Relaxed surfaces of SnSc3Os4 (Im-3m)

Miller indices refer to the conventional cell with roughly a = 6.4 Å. A slab's termination, or an adsorbate's site, needn't be the most stable one. Unless it was free, the lattice is the bulk crystal's, which may come from another functional.

A (411) slab (28 Os, 21 Sc and 7 Sn atoms), relaxed in r2SCAN with the first 24 atoms held:
56
Lattice="9.0555 0 0 -4.5278 9.6048 0 0 0 24.7102" pbc="T T F"
Os 0 0.534 10.469
Os 4.528 0.534 10.469
Sc -2.264 5.336 10.469
Sc 2.264 5.336 10.469
Os 2.264 2.668 11.223
Os 6.792 2.668 11.223
Sc 0 7.47 11.223
Sn 4.528 7.47 11.223
Sc 2.264 0 11.978
Sc 6.792 0 11.978
Os 0 4.802 11.978
Os 4.528 4.802 11.978
Sc 0 2.134 12.732
Sn 4.528 2.134 12.732
Os -2.264 6.937 12.732
Os 2.264 6.937 12.732
Sc 2.264 4.269 13.487
Sc 6.792 4.269 13.487
Os 0 9.071 13.487
Os 4.528 9.071 13.487
Os 2.264 1.601 14.242
Os 6.792 1.601 14.242
Sn 0 6.403 14.242
Sc 4.528 6.403 14.242
Os 4.528 4.221 7.174
Os 0 4.019 7.263
Sc -2.148 6.386 7.396
Sc 2.148 6.386 7.396
Os 2.293 3.876 8.099
Os 6.763 3.876 8.099
Sn 0 8.571 8.157
Sc 4.528 8.514 8.384
Os 0 5.829 8.878
Os 4.528 5.882 8.853
Sc 2.313 1.107 8.964
Sc 6.742 1.107 8.964
Os -2.262 8.001 9.631
Os 2.262 8.001 9.631
Sn 0 3.103 9.822
Sc 4.528 3.167 9.804
Sc -2.286 8.603 14.937
Sc 2.286 8.603 14.937
Os 0 3.724 15.118
Os 4.528 3.74 15.086
Sc 4.528 1.022 15.612
Sn 0 1.033 15.745
Os -2.248 5.836 15.867
Os 2.248 5.836 15.867
Sc 2.263 3.16 16.449
Sc 6.793 3.16 16.449
Os 0 7.908 16.613
Os 4.528 8.023 16.649
Sc 0 5.445 17.286
Sn 4.528 5.247 17.422
Os -2.252 7.607 17.485
Os 2.252 7.607 17.485

A (110) slab (12 Os, 9 Sc and 3 Sn atoms), relaxed in r2SCAN with the first 8 atoms held:
24
Lattice="5.5454 0 0 -1.8485 5.2282 0 0 0 26.2194" pbc="T T F"
Sn 0 0 11.978
Os 2.773 0 11.978
Os -0.924 2.614 11.978
Sc 1.848 2.614 11.978
Os 0.924 1.307 14.242
Sc 3.697 1.307 14.242
Sc 0 3.921 14.242
Os 2.773 3.921 14.242
Sn 2.264 2.32 7.245
Sc 0 0 7.371
Os -0.54 2.755 7.56
Os 0.919 4.819 7.56
Os 0.935 1.356 9.639
Os 2.73 3.895 9.639
Sc 3.729 1.285 9.723
Sc -0.061 3.965 9.853
Sc 5.543 0.002 16.367
Sn 1.844 2.617 16.482
Os 2.77 0.003 16.616
Os 4.618 2.616 16.616
Os 0.695 0.988 18.648
Os 2.997 4.244 18.648
Sc 3.443 1.487 18.886
Sc 0.25 3.745 18.885

A (310) slab (24 Os, 18 Sc and 6 Sn atoms), relaxed in r2SCAN with the first 16 atoms held:
48
Lattice="6.4032 0 0 -3.2016 10.1244 0 0 0 26.0368" pbc="T T F"
Os 1.601 3.037 11.5
Os 4.802 3.037 11.5
Sc 0 8.1 11.5
Sn 3.202 8.1 11.5
Sc 0 1.012 12.512
Sc 3.202 1.012 12.512
Os -1.601 6.075 12.512
Os 1.601 6.075 12.512
Sn 0 4.05 13.525
Sc 3.202 4.05 13.525
Os -1.601 9.112 13.525
Os 1.601 9.112 13.525
Os 1.601 2.025 14.537
Os 4.802 2.025 14.537
Sc 0 7.087 14.537
Sc 3.202 7.087 14.537
Sn 0 6.127 7.406
Sc 3.202 5.705 7.501
Os 1.19 1.526 7.554
Os 5.213 1.526 7.554
Os 1.311 3.87 8.403
Os 5.092 3.87 8.403
Sc 0 9.215 8.382
Sc 3.202 9.073 8.474
Os -1.625 7.057 9.351
Os 1.625 7.057 9.351
Sn 3.202 2.058 9.509
Sc 0 1.935 9.764
Os -1.573 10.068 10.4
Os 1.573 10.068 10.4
Sc 3.202 5.046 10.467
Sc 0 5.111 10.553
Sc 3.202 10.076 15.515
Sn 3.202 0.007 15.55
Os 1.629 5.126 15.614
Os 4.774 5.126 15.614
Sc 0 3.167 16.238
Sc 3.202 3.011 16.535
Os -1.594 8.099 16.714
Os 1.594 8.099 16.714
Os 1.26 1.203 17.658
Os 5.143 1.203 17.658
Sc 0 6.071 17.651
Sn 3.202 5.877 17.787
Sc 0 9.519 18.411
Os 1.215 3.539 18.465
Os 5.188 3.539 18.465
Sc 3.202 8.918 18.559

A (321) slab (24 Os, 18 Sc and 6 Sn atoms), relaxed in r2SCAN with the first 20 atoms held:
48
Lattice="5.5454 0 0 -1.8485 13.8326 0 0 0 25.168" pbc="T T F"
Os 0.924 3.458 10.873
Sc 3.697 3.458 10.873
Sc 0 10.374 10.873
Os 2.773 10.374 10.873
Sc 1.848 0.988 11.728
Os 4.621 0.988 11.728
Os 0.924 7.904 11.728
Sn 3.697 7.904 11.728
Sc 1.848 5.434 12.584
Os 4.621 5.434 12.584
Os 0.924 12.351 12.584
Sc 3.697 12.351 12.584
Sn 0 2.964 13.44
Os 2.773 2.964 13.44
Os -0.924 9.88 13.44
Sc 1.848 9.88 13.44
Os 0.924 0.494 14.295
Sc 3.697 0.494 14.295
Sc 0 7.41 14.295
Os 2.773 7.41 14.295
Sc 3.89 6.247 7.627
Os 0.458 13.135 7.95
Sn 1.69 3.945 8.235
Sc 3.392 11.034 8.225
Os 4.477 3.874 8.398
Os 0.524 10.69 8.351
Os -0.821 8.638 9.002
Sc -0.012 1.449 9.053
Os 2.735 1.487 9.067
Sc 1.943 8.332 9.212
Os -0.869 12.82 9.899
Sc 0.046 5.917 10.048
Os 2.805 5.896 9.983
Sn 1.972 12.862 10.131
Sc 3.617 4.944 15.123
Sn -0.04 11.822 15.102
Os 0.894 5.02 15.153
Os 2.742 11.851 15.235
Sc 1.669 2.539 16.04
Os 0.951 9.316 16.023
Sc 3.754 9.412 16.041
Os 4.392 2.224 16.343
Os 3.061 0.178 16.744
Os -0.768 6.802 16.8
Sc -1.588 13.646 16.883
Sn 2.03 6.991 16.96
Os -0.336 4.342 17.108
Sc 1.465 11.376 17.506
